Relaxed structures: Pm-3m Pd3Sn(111) on Ibam SiSe2(100)

2 cells of Pd3Sn(111) on 1 of SiSe2(100), with [10-1] along [001]; the film is strained by +3.6% and −1.4% in the plane and −0.7% along its normal. The learned potential PET-MAD placed the film on the substrate, for up to three pairs of terminations. DFT then relaxed up to 6 Å on each side of the interface, with the rest of the substrate held and the rest of the film rigid, and the same atoms of each slab alone.

The interface (30 Pd, 24 Se, 12 Si and 10 Sn atoms), relaxed in r2SCAN+rVV10:
76
Lattice="5.8508 0 0 0 9.6415 0 0 0 43.2" pbc="T T F"
Se 0.01 3.614 7.083
Se 2.932 6.03 7.101
Si 1.473 4.811 8.357
Si 4.398 4.814 8.355
Se 2.938 3.582 9.602
Se 0.011 6.028 9.615
Se 2.924 8.455 10.15
Se 5.849 1.191 10.153
Si 1.462 0.001 11.437
Si 4.387 0 11.437
Se 2.925 1.196 12.713
Se 0 8.445 12.713
Se 0 3.625 13.152
Se 2.925 6.017 13.152
Si 1.463 4.821 14.435
Si 4.388 4.821 14.435
Se 2.925 3.625 15.717
Se 0 6.017 15.717
Se 0 1.196 16.156
Se 2.925 8.445 16.156
Si 1.463 0 17.439
Si 4.388 0 17.439
Se 2.925 1.196 18.721
Se 0 8.445 18.721
Se 0 3.625 19.16
Se 2.925 6.017 19.16
Si 1.461 4.824 20.442
Si 4.388 4.822 20.442
Se 2.923 3.649 21.743
Se 5.849 6.006 21.732
Se 2.9 8.512 22.143
Se 5.825 1.362 22.238
Si 1.452 0.09 23.424
Si 4.345 0.091 23.424
Se 5.823 8.346 24.553
Se 2.898 1.376 24.707
Pd 1.463 0.757 26.991
Pd 4.342 0.757 26.992
Pd 2.901 3.166 27.012
Sn 5.826 3.18 27.046
Pd 1.433 5.549 27.042
Pd 4.368 5.55 27.041
Pd 5.826 7.982 26.989
Sn 2.9 7.893 27.109
Sn 5.827 0.033 29.243
Pd 1.446 2.401 29.277
Pd 4.356 2.401 29.278
Sn 2.901 4.817 29.257
Pd 5.826 4.817 29.296
Pd 1.408 7.236 29.287
Pd 4.394 7.236 29.287
Pd 2.901 9.623 29.282
Sn 2.901 1.627 31.545
Pd 5.826 1.627 31.545
Pd 1.438 4.037 31.545
Pd 4.363 4.037 31.545
Pd 2.901 6.448 31.545
Sn 5.826 6.448 31.545
Pd 1.438 8.858 31.545
Pd 4.363 8.858 31.545
Pd 1.425 0.857 33.807
Pd 4.372 0.86 33.803
Pd 2.898 3.276 33.807
Sn 5.83 3.271 33.829
Pd 1.447 5.681 33.803
Pd 4.351 5.677 33.807
Sn 2.905 8.092 33.829
Pd 5.823 8.097 33.807
Pd 2.904 0.092 36.03
Pd 1.439 2.507 36.041
Pd 4.375 2.508 36.036
Pd 5.829 4.913 36.03
Pd 1.449 7.328 36.036
Pd 4.364 7.328 36.041
Sn 5.825 0.094 36.119
Sn 2.9 4.914 36.119

The slab of Ibam SiSe2(100) alone (24 Se and 12 Si atoms), relaxed in r2SCAN+rVV10:
36
Lattice="5.8508 0 0 0 9.6415 0 0 0 30.72" pbc="T T F"
Se 0.01 3.614 6.511
Se 2.932 6.03 6.529
Si 1.473 4.811 7.785
Si 4.398 4.814 7.783
Se 2.938 3.582 9.03
Se 0.011 6.028 9.043
Se 5.849 1.191 9.581
Se 2.924 8.455 9.578
Si 1.462 0.001 10.864
Si 4.387 0 10.865
Se 2.925 1.196 12.141
Se 0 8.445 12.141
Se 0 3.625 12.58
Se 2.925 6.017 12.58
Si 1.463 4.821 13.862
Si 4.388 4.821 13.862
Se 2.925 3.625 15.145
Se 0 6.017 15.145
Se 0 1.196 15.584
Se 2.925 8.445 15.584
Si 1.463 0 16.866
Si 4.388 0 16.866
Se 2.925 1.196 18.149
Se 0 8.445 18.149
Se 0 3.625 18.588
Se 2.925 6.017 18.588
Si 1.462 4.821 19.862
Si 4.387 4.82 19.863
Se 2.925 3.629 21.145
Se 5.85 6.014 21.143
Se 5.841 1.229 21.693
Se 2.916 8.424 21.694
Si 1.452 0.005 22.945
Si 4.379 0.006 22.948
Se 2.913 1.216 24.207
Se 5.841 8.437 24.209

The strained slab of Pm-3m Pd3Sn(111) alone (30 Pd and 10 Sn atoms), relaxed in r2SCAN+rVV10:
40
Lattice="5.8508 0 0 0 9.6415 0 0 0 22.4" pbc="T T F"
Pd 1.436 0.758 6.706
Pd 4.363 0.767 6.703
Pd 2.894 3.165 6.706
Sn 5.828 3.173 6.682
Pd 1.44 5.588 6.704
Pd 4.364 5.578 6.705
Sn 2.902 7.994 6.682
Pd 5.819 7.985 6.706
Pd 2.904 0.009 8.94
Sn 5.823 0.008 8.919
Pd 1.436 2.416 8.943
Pd 4.365 2.422 8.94
Sn 2.899 4.829 8.919
Pd 5.83 4.829 8.94
Pd 1.438 7.243 8.941
Pd 4.36 7.236 8.942
Sn 2.901 1.65 11.2
Pd 5.826 1.65 11.2
Pd 1.438 4.06 11.2
Pd 4.363 4.06 11.2
Pd 2.901 6.471 11.2
Sn 5.826 6.471 11.2
Pd 1.438 8.881 11.2
Pd 4.363 8.881 11.2
Pd 1.425 0.879 13.462
Pd 4.372 0.883 13.458
Pd 2.898 3.299 13.463
Sn 5.83 3.294 13.484
Pd 1.447 5.704 13.458
Pd 4.351 5.7 13.462
Sn 2.905 8.115 13.484
Pd 5.823 8.12 13.463
Pd 2.904 0.115 15.685
Pd 1.439 2.53 15.696
Pd 4.375 2.53 15.691
Pd 5.829 4.935 15.685
Pd 1.449 7.351 15.691
Pd 4.364 7.351 15.696
Sn 5.825 0.116 15.775
Sn 2.9 4.937 15.775
